Relaxed structures from a DFT study of Mg at the coincidence interface of Mo(110) with Al-terminated α-Al2O3(0001)

They can include metastable forms and reference structures, such as a clean host or a free molecule. Learned potentials proposed many of the starting structures, and made any amorphous part.

A periodic cell (Al32MgMo69O48), relaxed in r2SCAN with the first 27 atoms held:
150
Lattice="6.3667 5.1451 0 -5.4572 7.7176 0 0.1768 0.0924 24.0714" pbc="T T T"
O 5.239 6.445 20.442
O 1.099 3.025 20.467
O 3.167 4.872 20.519
O 0.704 5.77 20.513
O -1.648 6.896 20.548
O 0.429 8.667 20.546
O -2.083 9.647 20.523
O 0.149 11.355 20.457
O -1.373 4.248 20.568
O 2.981 7.551 20.59
O -4.165 8.044 20.561
O 2.474 10.257 20.609
Al -0.515 2.808 21.089
Al 4.003 3.462 21.083
Al -3.272 6.664 21.111
Al 1.34 7.282 21.09
Mo -1.256 5.036 23.339
Mo 3.264 7.663 23.337
Mo 2.335 2.534 23.378
Mo 1.412 5.126 23.393
Mo -4.881 7.73 23.399
Mo 2.358 10.253 23.37
Mo 4.191 5.142 23.454
Mo -2.11 7.685 23.47
Mo -0.348 10.283 23.501
Mo 0.545 7.733 23.584
Mo -0.367 2.527 23.663
Mo 1.305 1.153 1.517
Mo 3.082 3.737 1.485
Mo -2.379 3.753 1.496
Mo 0.386 3.769 1.545
Mo -3.252 6.31 1.479
Mo -0.544 6.3 1.53
Mo 2.193 6.322 1.501
Mo -1.461 8.908 1.544
Mo 1.309 8.89 1.539
Mo 0.391 11.461 1.491
Mo 4.89 6.291 1.569
Mo 1.284 5.027 3.748
Mo 4.008 5.025 3.747
Mo 2.191 10.179 3.747
Mo -0.541 2.462 3.752
Mo 2.185 2.454 3.756
Mo -1.454 5.031 3.753
Mo -5.08 7.599 3.754
Mo -2.36 7.6 3.754
Mo 0.374 7.599 3.755
Mo 3.096 7.61 3.766
Mo -0.544 10.177 3.752
Mo 1.264 1.172 5.975
Mo -2.362 3.74 5.983
Mo 0.369 3.742 5.982
Mo 3.102 3.753 5.986
Mo -3.271 6.312 5.982
Mo -0.544 6.318 5.976
Mo 2.18 6.32 5.981
Mo 4.903 6.309 5.982
Mo -1.454 8.889 5.978
Mo 1.272 8.891 5.997
Mo 0.369 11.452 5.975
Mo -0.557 2.457 8.214
Mo 2.209 2.455 8.196
Mo -1.442 5.028 8.203
Mo 1.286 5.044 8.201
Mo 3.993 5.023 8.182
Mo -5.14 7.599 8.194
Mo -2.373 7.602 8.192
Mo 0.373 7.626 8.205
Mo 3.105 7.594 8.23
Mo -0.555 10.178 8.21
Mo 2.186 10.174 8.213
Mo 1.194 1.079 10.371
Mo 0.491 3.759 10.371
Mo -3.264 6.338 10.351
Mo -0.525 6.348 10.404
Mo 2.206 6.303 10.385
Mo 1.223 8.846 10.411
Mo 0.378 11.414 10.353
Mo 3.109 3.691 10.479
Mo -2.378 3.812 10.477
Mo 4.878 6.304 10.491
Mo -1.458 8.906 10.48
Mo 2.135 1.947 12.397
Mo -0.477 2.624 12.369
Mo -1.259 5.068 12.36
Al 2.991 7.577 12.85
Mg 2.291 10.269 12.79
Al 1.691 4.634 13.165
Al 6.094 5.136 13.221
Al -0.908 8.471 13.299
O 1.898 8.683 13.821
O 2.32 6.165 13.895
O 4.43 7.612 13.949
O 0.465 1.582 13.966
O 0.041 4.347 13.97
O -2.301 5.573 13.988
O -0.226 7.003 14.014
O -2.622 8.381 13.994
O 1.629 11.602 13.999
O 2.474 3.249 14.052
O 4.594 4.987 14.08
O -0.366 9.955 14.104
Al 4.075 3.496 14.932
Al -3.226 6.821 14.93
Al 1.284 7.351 14.95
Al -0.554 2.884 15.074
Al -0.837 5.671 15.271
Al 3.79 6.187 15.265
Al 0.992 10.134 15.34
Al 1.953 1.794 15.353
O 0.758 5.954 16.146
O -4.078 7.938 16.145
O 0.901 3.047 16.204
O -1.363 4.088 16.156
O 3.19 4.678 16.155
O 5.309 6.629 16.197
O -1.828 6.933 16.202
O 2.753 7.519 16.152
O 0.502 8.532 16.185
O -1.96 9.843 16.214
O 2.575 10.474 16.16
O 0.017 11.406 16.234
Al 3.42 9.077 17.043
Al 1.617 4.593 17.056
Al 6.164 5.226 17.066
Al -1.11 8.445 17.088
Al -0.442 2.836 17.631
Al 4.097 3.475 17.566
Al -3.179 6.685 17.575
Al 1.367 7.34 17.562
O 0.417 1.421 18.346
O 0.218 4.393 18.349
O 4.764 5.026 18.335
O 2.48 3.377 18.361
O -2.34 5.3 18.394
O 2.224 5.957 18.361
O -0.251 7.216 18.378
O 4.296 7.89 18.38
O -2.518 8.228 18.374
O 2.046 8.872 18.378
O -0.515 9.776 18.372
O 1.582 11.717 18.379
Al 1.914 1.761 19.398
Al -0.793 5.646 19.411
Al 3.761 6.283 19.386
Al 1.005 10.109 19.413
Al 1.651 4.523 19.631
Al 6.167 5.147 19.639
Al -1.102 8.386 19.676
Al 3.473 9.05 19.675

A periodic cell (Al32MgMo69O48), relaxed in r2SCAN with the first 27 atoms held:
150
Lattice="6.3667 5.1451 0 -5.4572 7.7176 0 0.1768 0.0924 24.0714" pbc="T T T"
O 5.239 6.445 20.442
O 1.099 3.025 20.467
O 3.167 4.872 20.519
O 0.704 5.77 20.513
O -1.648 6.896 20.548
O 0.429 8.667 20.546
O -2.083 9.647 20.523
O 0.149 11.355 20.457
O -1.373 4.248 20.568
O 2.981 7.551 20.59
O -4.165 8.044 20.561
O 2.474 10.257 20.609
Al -0.515 2.808 21.089
Al 4.003 3.462 21.083
Al -3.272 6.664 21.111
Al 1.34 7.282 21.09
Mo -1.256 5.036 23.339
Mo 3.264 7.663 23.337
Mo 2.335 2.534 23.378
Mo 1.412 5.126 23.393
Mo -4.881 7.73 23.399
Mo 2.358 10.253 23.37
Mo 4.191 5.142 23.454
Mo -2.11 7.685 23.47
Mo -0.348 10.283 23.501
Mo 0.545 7.733 23.584
Mo -0.367 2.527 23.663
Mo 1.3 1.153 1.52
Mo 3.079 3.738 1.484
Mo -2.381 3.753 1.499
Mo 0.384 3.771 1.54
Mo -3.256 6.311 1.475
Mo -0.548 6.3 1.527
Mo 2.191 6.323 1.501
Mo -1.465 8.908 1.541
Mo 1.307 8.892 1.538
Mo 0.387 11.461 1.492
Mo 4.886 6.291 1.568
Mo -1.464 5.027 3.743
Mo 1.273 5.027 3.747
Mo 3.999 5.028 3.743
Mo -5.085 7.6 3.749
Mo 2.182 10.181 3.745
Mo -0.55 2.457 3.758
Mo 2.18 2.458 3.753
Mo -2.364 7.6 3.757
Mo 0.364 7.602 3.755
Mo 3.086 7.61 3.762
Mo -0.549 10.183 3.751
Mo 1.259 1.173 5.97
Mo -2.379 3.749 5.977
Mo 0.355 3.752 5.979
Mo 3.089 3.752 5.992
Mo -3.277 6.321 5.98
Mo -0.541 6.324 5.977
Mo 2.186 6.313 5.979
Mo 4.903 6.316 5.974
Mo -1.47 8.892 5.974
Mo 1.26 8.887 5.988
Mo 0.354 11.456 5.979
Mo -0.585 2.462 8.182
Mo 2.18 2.463 8.194
Mo -1.469 5.036 8.205
Mo 1.254 5.048 8.22
Mo 3.985 5.008 8.219
Mo -5.13 7.605 8.185
Mo -2.358 7.6 8.181
Mo 0.36 7.615 8.171
Mo 3.076 7.588 8.215
Mo -0.548 10.169 8.205
Mo 2.158 10.184 8.201
Mo 1.199 1.155 10.284
Mo 3.135 3.749 10.411
Mo -2.426 3.766 10.407
Mo 0.421 3.785 10.398
Mo 2.18 6.27 10.385
Mo -3.292 6.367 10.394
Mo -0.567 6.362 10.425
Mo -1.509 8.905 10.385
Mo 4.894 6.32 10.494
Mo 1.247 8.886 10.47
Mo 0.385 11.47 10.469
Mo -0.559 2.649 12.334
Mo -1.468 5.038 12.387
Mo 2.141 10.301 12.387
Mg 2.179 1.867 12.673
Al 2.98 7.691 12.871
Al 1.676 4.683 13.186
Al 6.067 5.112 13.177
Al -0.924 8.439 13.336
O 0.446 1.591 13.883
O 0.014 4.356 13.917
O 2.314 6.236 13.876
O 1.926 8.805 13.932
O 2.5 3.285 13.975
O -0.194 7.015 14.034
O 4.407 7.644 13.983
O 1.625 11.582 13.983
O 4.594 5.011 14.075
O -2.269 5.575 14.094
O -2.618 8.348 14.054
O -0.378 9.957 14.069
Al 4.068 3.51 14.907
Al -3.226 6.812 14.951
Al 1.291 7.365 14.983
Al -0.537 2.887 15.05
Al -0.83 5.679 15.3
Al 3.8 6.21 15.258
Al 1.019 10.115 15.3
Al 1.968 1.779 15.358
O 3.196 4.693 16.144
O 0.77 5.951 16.15
O -4.09 7.938 16.138
O 0.92 3.049 16.17
O -1.338 4.078 16.176
O 5.322 6.636 16.19
O -1.821 6.935 16.24
O 2.756 7.526 16.169
O 0.501 8.537 16.196
O -1.954 9.854 16.208
O 2.575 10.488 16.186
O 0.025 11.401 16.21
Al 3.427 9.084 17.047
Al 1.63 4.591 17.053
Al 6.161 5.221 17.056
Al -1.108 8.45 17.093
Al 4.105 3.475 17.549
Al -0.447 2.838 17.613
Al -3.177 6.681 17.585
Al 1.371 7.346 17.579
O 0.417 1.427 18.34
O 0.225 4.39 18.345
O 4.766 5.025 18.328
O 2.486 3.38 18.353
O -2.336 5.298 18.403
O 2.227 5.958 18.366
O -0.246 7.217 18.389
O 4.298 7.889 18.383
O -2.519 8.233 18.378
O 2.049 8.875 18.386
O -0.514 9.779 18.371
O 1.581 11.719 18.384
Al 1.914 1.764 19.393
Al -0.79 5.644 19.411
Al 3.764 6.284 19.383
Al 1.005 10.111 19.412
Al 1.653 4.523 19.628
Al 6.168 5.149 19.635
Al -1.102 8.386 19.677
Al 3.474 9.05 19.676

A periodic cell (Al32MgMo70O48), relaxed in r2SCAN with the first 27 atoms held:
151
Lattice="6.3667 5.1451 0 -5.4572 7.7176 0 0.1768 0.0924 24.0714" pbc="T T T"
O 5.239 6.445 20.442
O 1.099 3.025 20.467
O 3.167 4.872 20.519
O 0.704 5.77 20.513
O -1.648 6.896 20.548
O 0.429 8.667 20.546
O -2.083 9.647 20.523
O 0.149 11.355 20.457
O -1.373 4.248 20.568
O 2.981 7.551 20.59
O -4.165 8.044 20.561
O 2.474 10.257 20.609
Al -0.515 2.808 21.089
Al 4.003 3.462 21.083
Al -3.272 6.664 21.111
Al 1.34 7.282 21.09
Mo -1.256 5.036 23.339
Mo 3.264 7.663 23.337
Mo 2.335 2.534 23.378
Mo 1.412 5.126 23.393
Mo -4.881 7.73 23.399
Mo 2.358 10.253 23.37
Mo 4.191 5.142 23.454
Mo -2.11 7.685 23.47
Mo -0.348 10.283 23.501
Mo 0.545 7.733 23.584
Mo -0.367 2.527 23.663
Mo 1.306 1.157 1.512
Mo 3.082 3.742 1.478
Mo -2.379 3.757 1.491
Mo 0.387 3.771 1.538
Mo -3.253 6.315 1.473
Mo -0.545 6.302 1.525
Mo 2.193 6.327 1.497
Mo -1.461 8.911 1.539
Mo 1.31 8.895 1.533
Mo 0.392 11.464 1.487
Mo 4.89 6.293 1.565
Mo -0.542 2.466 3.741
Mo 2.187 2.462 3.748
Mo -1.457 5.033 3.735
Mo 1.28 5.034 3.74
Mo 4.007 5.031 3.735
Mo -5.08 7.606 3.745
Mo -2.358 7.606 3.747
Mo 0.37 7.607 3.748
Mo -0.542 10.186 3.74
Mo 2.19 10.185 3.741
Mo 3.094 7.617 3.752
Mo 1.27 1.18 5.956
Mo -2.361 3.754 5.967
Mo 0.362 3.764 5.964
Mo 3.104 3.761 5.969
Mo -3.264 6.326 5.965
Mo -0.539 6.339 5.965
Mo 2.186 6.327 5.959
Mo 4.903 6.321 5.965
Mo -1.456 8.901 5.972
Mo 1.271 8.898 5.979
Mo 0.373 11.46 5.963
Mo -0.556 2.463 8.178
Mo 2.2 2.479 8.166
Mo 3.999 5.04 8.156
Mo -1.456 5.055 8.192
Mo 1.264 5.066 8.175
Mo -5.107 7.613 8.165
Mo -2.356 7.625 8.194
Mo 0.374 7.631 8.171
Mo 3.085 7.606 8.207
Mo -0.533 10.182 8.199
Mo 2.187 10.178 8.194
Mo 1.179 1.148 10.339
Mo 3.037 3.727 10.348
Mo 0.443 11.511 10.332
Mo -2.348 3.761 10.383
Mo 0.417 3.79 10.354
Mo 2.189 6.312 10.366
Mo -3.229 6.388 10.421
Mo -0.52 6.39 10.415
Mo 4.867 6.297 10.48
Mo -1.429 8.934 10.456
Mo 1.31 8.929 10.499
Mo 2.061 1.959 12.38
Mo -0.509 2.641 12.354
Mo -1.404 5.057 12.373
Mo 2.366 10.347 12.42
Mg -0.969 11.072 12.58
Al 2.948 7.699 12.836
Al 1.645 4.681 13.104
Al 6.233 5.199 13.144
Al -1.001 8.367 13.27
O 0.014 4.356 13.938
O 2.319 6.21 13.873
O 0.482 1.609 13.974
O 2.535 3.307 14
O 4.652 4.887 13.98
O -0.224 6.996 14.033
O 4.409 7.601 13.95
O -2.674 8.355 14.014
O 1.889 8.798 13.956
O 1.624 11.565 13.991
O -2.31 5.568 14.073
O -0.453 9.929 14.091
Al -3.244 6.794 14.976
Al 1.277 7.35 14.973
Al -0.554 2.893 15.061
Al 4.057 3.497 15.076
Al 3.787 6.212 15.209
Al -0.84 5.669 15.293
Al 1.035 10.079 15.274
Al 1.94 1.769 15.357
O 3.199 4.716 16.136
O 0.759 5.947 16.149
O 0.911 3.054 16.183
O -1.356 4.076 16.17
O 5.31 6.608 16.157
O -1.832 6.934 16.228
O 2.749 7.519 16.16
O -4.095 7.928 16.15
O 0.483 8.531 16.19
O -1.981 9.844 16.233
O 2.568 10.481 16.19
O 0.026 11.376 16.235
Al 1.628 4.599 17.06
Al 6.156 5.222 17.066
Al -1.112 8.435 17.103
Al 3.418 9.073 17.052
Al -0.442 2.846 17.627
Al 4.121 3.463 17.633
Al -3.184 6.676 17.598
Al 1.368 7.342 17.575
O 0.414 1.426 18.335
O 0.224 4.394 18.347
O 4.765 5.027 18.334
O 2.484 3.384 18.357
O -2.337 5.294 18.402
O 2.227 5.956 18.362
O -0.251 7.213 18.384
O 4.298 7.886 18.376
O -2.522 8.228 18.38
O 2.047 8.87 18.383
O -0.51 9.763 18.385
O 1.574 11.718 18.387
Al 1.908 1.755 19.408
Al -0.792 5.644 19.419
Al 3.759 6.287 19.394
Al 1.01 10.103 19.43
Al 1.65 4.524 19.637
Al 6.167 5.147 19.647
Al -1.103 8.382 19.688
Al 3.475 9.049 19.681

A periodic cell (Al32MgMo69O48), relaxed in r2SCAN with the first 27 atoms held:
150
Lattice="6.3667 5.1451 0 -5.4572 7.7176 0 0.1768 0.0924 24.0714" pbc="T T T"
O 5.239 6.445 20.442
O 1.099 3.025 20.467
O 3.167 4.872 20.519
O 0.704 5.77 20.513
O -1.648 6.896 20.548
O 0.429 8.667 20.546
O -2.083 9.647 20.523
O 0.149 11.355 20.457
O -1.373 4.248 20.568
O 2.981 7.551 20.59
O -4.165 8.044 20.561
O 2.474 10.257 20.609
Al -0.515 2.808 21.089
Al 4.003 3.462 21.083
Al -3.272 6.664 21.111
Al 1.34 7.282 21.09
Mo -1.256 5.036 23.339
Mo 3.264 7.663 23.337
Mo 2.335 2.534 23.378
Mo 1.412 5.126 23.393
Mo -4.881 7.73 23.399
Mo 2.358 10.253 23.37
Mo 4.191 5.142 23.454
Mo -2.11 7.685 23.47
Mo -0.348 10.283 23.501
Mo 0.545 7.733 23.584
Mo -0.367 2.527 23.663
Mo 1.306 1.15 1.519
Mo 3.083 3.737 1.484
Mo -2.378 3.753 1.502
Mo 0.389 3.766 1.543
Mo -3.25 6.311 1.476
Mo -0.541 6.298 1.529
Mo 2.196 6.322 1.502
Mo -1.459 8.907 1.542
Mo 1.313 8.889 1.538
Mo 0.393 11.456 1.496
Mo 4.893 6.288 1.567
Mo -1.451 5.023 3.745
Mo 4.016 5.025 3.75
Mo -0.539 10.178 3.745
Mo -0.535 2.459 3.754
Mo 2.194 2.455 3.758
Mo 1.288 5.026 3.751
Mo -5.074 7.598 3.756
Mo -2.354 7.593 3.759
Mo 0.376 7.6 3.755
Mo 3.106 7.606 3.758
Mo 2.192 10.171 3.757
Mo 1.27 1.172 5.971
Mo -2.349 3.739 5.993
Mo 0.376 3.739 5.981
Mo 3.115 3.748 5.985
Mo -3.259 6.316 5.976
Mo -0.528 6.312 5.976
Mo 2.192 6.31 5.979
Mo 4.911 6.306 5.987
Mo -1.453 8.889 5.987
Mo 1.289 8.889 5.98
Mo 0.38 11.45 5.982
Mo -0.536 2.455 8.216
Mo 2.203 2.464 8.216
Mo -1.44 5.027 8.193
Mo 1.318 5.03 8.197
Mo 4.011 5.019 8.196
Mo -5.103 7.587 8.198
Mo -2.377 7.611 8.166
Mo 0.378 7.608 8.177
Mo 3.111 7.591 8.236
Mo -0.54 10.171 8.217
Mo 2.186 10.169 8.213
Mo -0.47 6.431 10.238
Mo 1.202 1.079 10.364
Mo 0.399 3.785 10.411
Mo -3.214 6.299 10.417
Mo 2.189 6.284 10.375
Mo 0.401 11.408 10.445
Mo 3.091 3.676 10.474
Mo -2.372 3.766 10.492
Mo 4.89 6.268 10.492
Mo -1.465 8.884 10.455
Mo 1.277 8.891 10.477
Mo -0.476 2.552 12.332
Mo 2.081 1.984 12.403
Mo 2.122 10.298 12.392
Mg -1.119 5.51 12.673
Al 3.008 7.748 12.886
Al 1.715 4.651 13.2
Al 6.072 5.133 13.187
Al -0.942 8.523 13.284
O 2.315 6.245 13.84
O 0.04 4.352 13.902
O -0.227 7.032 13.944
O 4.447 7.645 13.943
O 0.472 1.595 13.988
O -2.636 8.401 13.987
O 1.923 8.806 13.952
O 1.621 11.6 13.974
O 2.491 3.262 14.055
O 4.584 5.005 14.072
O -2.321 5.576 14.087
O -0.365 9.975 14.091
Al 4.091 3.512 14.941
Al -3.232 6.816 14.928
Al -0.53 2.913 15.044
Al 1.259 7.353 14.951
Al -0.896 5.661 15.311
Al 3.8 6.217 15.255
Al 1.03 10.106 15.309
Al 1.953 1.796 15.355
O 3.19 4.7 16.142
O 0.74 5.947 16.113
O -4.084 7.938 16.136
O 0.91 3.061 16.197
O -1.357 4.075 16.175
O 5.315 6.644 16.189
O -1.829 6.956 16.223
O 2.742 7.519 16.153
O 0.488 8.525 16.185
O -1.958 9.852 16.214
O 2.562 10.49 16.21
O 0.027 11.403 16.221
Al 1.619 4.6 17.048
Al 3.414 9.079 17.048
Al 6.16 5.23 17.055
Al -1.116 8.453 17.094
Al -0.449 2.84 17.612
Al 4.103 3.476 17.563
Al -3.188 6.682 17.575
Al 1.362 7.349 17.565
O 0.414 1.427 18.34
O 0.219 4.396 18.346
O 4.762 5.029 18.329
O 2.484 3.383 18.358
O -2.339 5.301 18.401
O 2.219 5.961 18.355
O -0.251 7.216 18.383
O 4.293 7.89 18.381
O -2.522 8.231 18.379
O 2.043 8.871 18.384
O -0.515 9.778 18.373
O 1.576 11.723 18.388
Al 1.913 1.764 19.393
Al -0.792 5.645 19.409
Al 3.761 6.285 19.38
Al 1.005 10.113 19.412
Al 1.651 4.523 19.627
Al 6.167 5.149 19.635
Al -1.103 8.385 19.677
Al 3.474 9.051 19.674

A periodic cell (Al32MgMo69O48), relaxed in r2SCAN with the first 27 atoms held:
150
Lattice="6.3667 5.1451 0 -5.4572 7.7176 0 0.1768 0.0924 24.0714" pbc="T T T"
O 5.239 6.445 20.442
O 1.099 3.025 20.467
O 3.167 4.872 20.519
O 0.704 5.77 20.513
O -1.648 6.896 20.548
O 0.429 8.667 20.546
O -2.083 9.647 20.523
O 0.149 11.355 20.457
O -1.373 4.248 20.568
O 2.981 7.551 20.59
O -4.165 8.044 20.561
O 2.474 10.257 20.609
Al -0.515 2.808 21.089
Al 4.003 3.462 21.083
Al -3.272 6.664 21.111
Al 1.34 7.282 21.09
Mo -1.256 5.036 23.339
Mo 3.264 7.663 23.337
Mo 2.335 2.534 23.378
Mo 1.412 5.126 23.393
Mo -4.881 7.73 23.399
Mo 2.358 10.253 23.37
Mo 4.191 5.142 23.454
Mo -2.11 7.685 23.47
Mo -0.348 10.283 23.501
Mo 0.545 7.733 23.584
Mo -0.367 2.527 23.663
Mo 1.313 1.154 1.519
Mo 3.088 3.742 1.486
Mo -2.371 3.76 1.5
Mo 0.396 3.77 1.545
Mo -3.243 6.316 1.48
Mo -0.536 6.306 1.531
Mo 2.202 6.326 1.505
Mo -1.454 8.915 1.547
Mo 1.321 8.892 1.539
Mo 0.399 11.462 1.493
Mo 4.898 6.293 1.571
Mo 1.295 5.033 3.75
Mo 4.028 5.029 3.749
Mo -0.523 10.186 3.749
Mo -0.525 2.467 3.755
Mo 2.206 2.467 3.767
Mo -1.439 5.032 3.75
Mo -5.061 7.609 3.759
Mo -2.34 7.605 3.764
Mo 0.386 7.608 3.76
Mo 3.112 7.613 3.771
Mo 2.206 10.186 3.756
Mo 1.289 1.18 5.971
Mo -2.333 3.759 5.989
Mo 0.387 3.756 5.996
Mo 3.123 3.759 5.984
Mo -3.24 6.325 5.981
Mo -0.504 6.334 5.989
Mo 2.221 6.328 5.979
Mo 4.935 6.327 5.988
Mo -1.434 8.903 5.985
Mo 1.297 8.899 5.997
Mo 0.396 11.465 5.997
Mo -0.516 2.475 8.199
Mo 2.239 2.478 8.208
Mo 4.034 5.043 8.212
Mo -1.428 5.053 8.218
Mo 1.317 5.054 8.218
Mo -5.079 7.597 8.182
Mo -2.345 7.628 8.187
Mo 0.409 7.633 8.184
Mo 3.123 7.613 8.23
Mo -0.503 10.189 8.227
Mo 2.227 10.176 8.234
Mo 1.182 1.157 10.364
Mo 0.512 3.83 10.42
Mo 4.884 6.211 10.396
Mo 2.251 6.323 10.379
Mo -3.222 6.411 10.426
Mo -0.49 6.425 10.391
Mo -1.421 8.931 10.449
Mo 0.417 11.443 10.443
Mo 3.135 3.686 10.491
Mo -2.241 3.759 10.468
Mo 1.379 8.933 10.492
Mo 2.263 1.96 12.359
Mo -1.391 5.209 12.371
Mo 2.433 10.368 12.447
Mg -0.575 2.595 12.542
Al 2.951 7.706 12.896
Al 1.628 4.646 13.161
Al 6.114 5.139 13.212
Al -0.929 8.478 13.31
O 2.272 6.21 13.84
O 0.46 1.605 13.923
O -0.042 4.344 13.902
O 1.881 8.793 13.942
O 2.454 3.276 14.025
O -0.247 7.003 13.995
O 4.385 7.602 13.969
O -2.641 8.377 13.996
O 1.638 11.577 13.967
O 4.599 5 14.057
O -2.331 5.566 14.091
O -0.401 9.962 14.092
Al 4.068 3.512 14.919
Al -0.574 2.879 15.05
Al -3.247 6.828 14.97
Al 1.255 7.343 14.968
Al 3.787 6.212 15.233
Al 1.922 1.803 15.316
Al -0.861 5.655 15.298
Al 1.011 10.094 15.281
O 3.182 4.694 16.129
O 0.741 5.939 16.131
O -4.1 7.948 16.134
O 0.887 3.061 16.179
O -1.373 4.075 16.169
O 5.302 6.63 16.19
O -1.838 6.938 16.223
O 2.728 7.513 16.161
O 0.476 8.522 16.188
O -1.987 9.85 16.202
O 2.556 10.488 16.188
O 0.018 11.397 16.209
Al 1.616 4.59 17.046
Al 3.403 9.075 17.044
Al 6.149 5.221 17.053
Al -1.13 8.456 17.084
Al 4.096 3.472 17.548
Al -0.454 2.837 17.613
Al -3.188 6.678 17.591
Al 1.356 7.344 17.571
O 0.41 1.425 18.34
O 0.215 4.391 18.345
O 4.758 5.022 18.327
O 2.478 3.381 18.351
O -2.344 5.296 18.402
O 2.217 5.956 18.359
O -0.258 7.213 18.384
O 4.288 7.887 18.38
O -2.527 8.229 18.377
O 2.038 8.872 18.382
O -0.523 9.776 18.368
O 1.572 11.718 18.384
Al 1.91 1.764 19.392
Al -0.793 5.643 19.41
Al 3.76 6.283 19.38
Al 1 10.111 19.41
Al 1.65 4.523 19.625
Al 6.166 5.149 19.634
Al -1.103 8.385 19.674
Al 3.473 9.05 19.675

A periodic cell (Al32MgMo70O48), relaxed in r2SCAN with the first 27 atoms held:
151
Lattice="6.3667 5.1451 0 -5.4572 7.7176 0 0.1768 0.0924 24.0714" pbc="T T T"
O 5.239 6.445 20.442
O 1.099 3.025 20.467
O 3.167 4.872 20.519
O 0.704 5.77 20.513
O -1.648 6.896 20.548
O 0.429 8.667 20.546
O -2.083 9.647 20.523
O 0.149 11.355 20.457
O -1.373 4.248 20.568
O 2.981 7.551 20.59
O -4.165 8.044 20.561
O 2.474 10.257 20.609
Al -0.515 2.808 21.089
Al 4.003 3.462 21.083
Al -3.272 6.664 21.111
Al 1.34 7.282 21.09
Mo -1.256 5.036 23.339
Mo 3.264 7.663 23.337
Mo 2.335 2.534 23.378
Mo 1.412 5.126 23.393
Mo -4.881 7.73 23.399
Mo 2.358 10.253 23.37
Mo 4.191 5.142 23.454
Mo -2.11 7.685 23.47
Mo -0.348 10.283 23.501
Mo 0.545 7.733 23.584
Mo -0.367 2.527 23.663
Mo 1.279 1.109 1.513
Mo -2.407 3.708 1.492
Mo 0.362 3.725 1.544
Mo 3.055 3.695 1.478
Mo -3.28 6.268 1.469
Mo -0.572 6.254 1.518
Mo 2.166 6.28 1.496
Mo 1.284 8.849 1.538
Mo -1.486 8.864 1.538
Mo 0.365 11.42 1.49
Mo 4.864 6.247 1.558
Mo -0.585 2.383 3.743
Mo 2.141 2.379 3.747
Mo -1.502 4.95 3.732
Mo 1.236 4.95 3.738
Mo 3.961 4.949 3.736
Mo -5.126 7.523 3.742
Mo -2.403 7.52 3.745
Mo 0.323 7.522 3.748
Mo -0.593 10.102 3.738
Mo 2.144 10.101 3.737
Mo 3.049 7.527 3.75
Mo 1.194 1.051 5.96
Mo -2.434 3.617 5.963
Mo 0.296 3.625 5.966
Mo 3.029 3.633 5.974
Mo -3.337 6.196 5.958
Mo -0.609 6.195 5.96
Mo 2.113 6.193 5.963
Mo 4.836 6.192 5.964
Mo -1.54 8.772 5.967
Mo 1.191 8.761 5.966
Mo 0.297 11.334 5.96
Mo -0.642 2.301 8.19
Mo 2.102 2.31 8.195
Mo -1.532 4.871 8.181
Mo 1.187 4.901 8.204
Mo 3.908 4.874 8.159
Mo -2.444 7.438 8.165
Mo 0.264 7.448 8.158
Mo 2.998 7.434 8.198
Mo -0.648 10.015 8.189
Mo 2.074 10.005 8.152
Mo 1.156 12.602 8.164
Mo -3.426 6.05 10.254
Mo 1.149 0.928 10.357
Mo 0.306 3.593 10.375
Mo 2.067 6.111 10.367
Mo 1.082 8.645 10.44
Mo -1.61 8.679 10.44
Mo 3.853 8.677 10.396
Mo 0.245 11.274 10.367
Mo 2.981 3.575 10.453
Mo -0.685 6.108 10.476
Mo 4.812 6.116 10.467
Mo 1.825 10.018 12.326
Mo 2.044 2.11 12.384
Mo -0.553 2.345 12.351
Mo -1.572 4.741 12.406
Mg -2.963 7.129 12.58
Al 2.972 7.64 12.839
Al 5.824 4.691 12.856
Al 1.639 4.77 13.145
Al -0.812 8.597 13.249
O 1.775 11.733 13.786
O 2.338 6.272 13.913
O 0.553 1.836 14.011
O 2.534 3.4 13.993
O 0.011 4.525 13.954
O -2.21 5.801 14.007
O 4.429 7.709 13.959
O -2.566 8.489 13.967
O 1.968 8.845 14.012
O -0.251 10.118 14.008
O 4.652 5.067 14.079
O -0.153 7.209 14.089
Al 4.09 3.591 14.939
Al -0.495 3.015 15.038
Al 1.333 7.414 15.019
Al -3.263 6.808 15.065
Al -0.784 5.795 15.229
Al 1.942 1.866 15.316
Al 3.846 6.274 15.261
Al 1.023 10.108 15.378
O -1.346 4.177 16.136
O -4.08 8.004 16.13
O 0.94 3.139 16.213
O 3.232 4.752 16.158
O 0.788 6.025 16.173
O 5.35 6.716 16.194
O -1.825 6.988 16.246
O 2.786 7.575 16.187
O 0.515 8.588 16.24
O -1.93 9.897 16.159
O 2.583 10.532 16.172
O 0.058 11.443 16.206
Al 1.645 4.65 17.062
Al 6.176 5.285 17.053
Al -1.11 8.494 17.097
Al 3.467 9.116 17.057
Al -0.418 2.871 17.612
Al 4.116 3.514 17.564
Al -3.151 6.722 17.642
Al 1.375 7.376 17.598
O 0.43 1.451 18.342
O 4.782 5.056 18.325
O 2.5 3.407 18.356
O 0.232 4.424 18.354
O -2.328 5.32 18.405
O 2.237 5.987 18.373
O -0.249 7.244 18.396
O 4.32 7.923 18.381
O -2.512 8.27 18.382
O 2.062 8.904 18.388
O -0.512 9.81 18.367
O 1.592 11.743 18.381
Al 1.915 1.777 19.405
Al -0.782 5.651 19.42
Al 3.768 6.295 19.39
Al 1.008 10.116 19.422
Al 1.654 4.527 19.635
Al 6.169 5.152 19.64
Al -1.1 8.39 19.688
Al 3.477 9.054 19.684
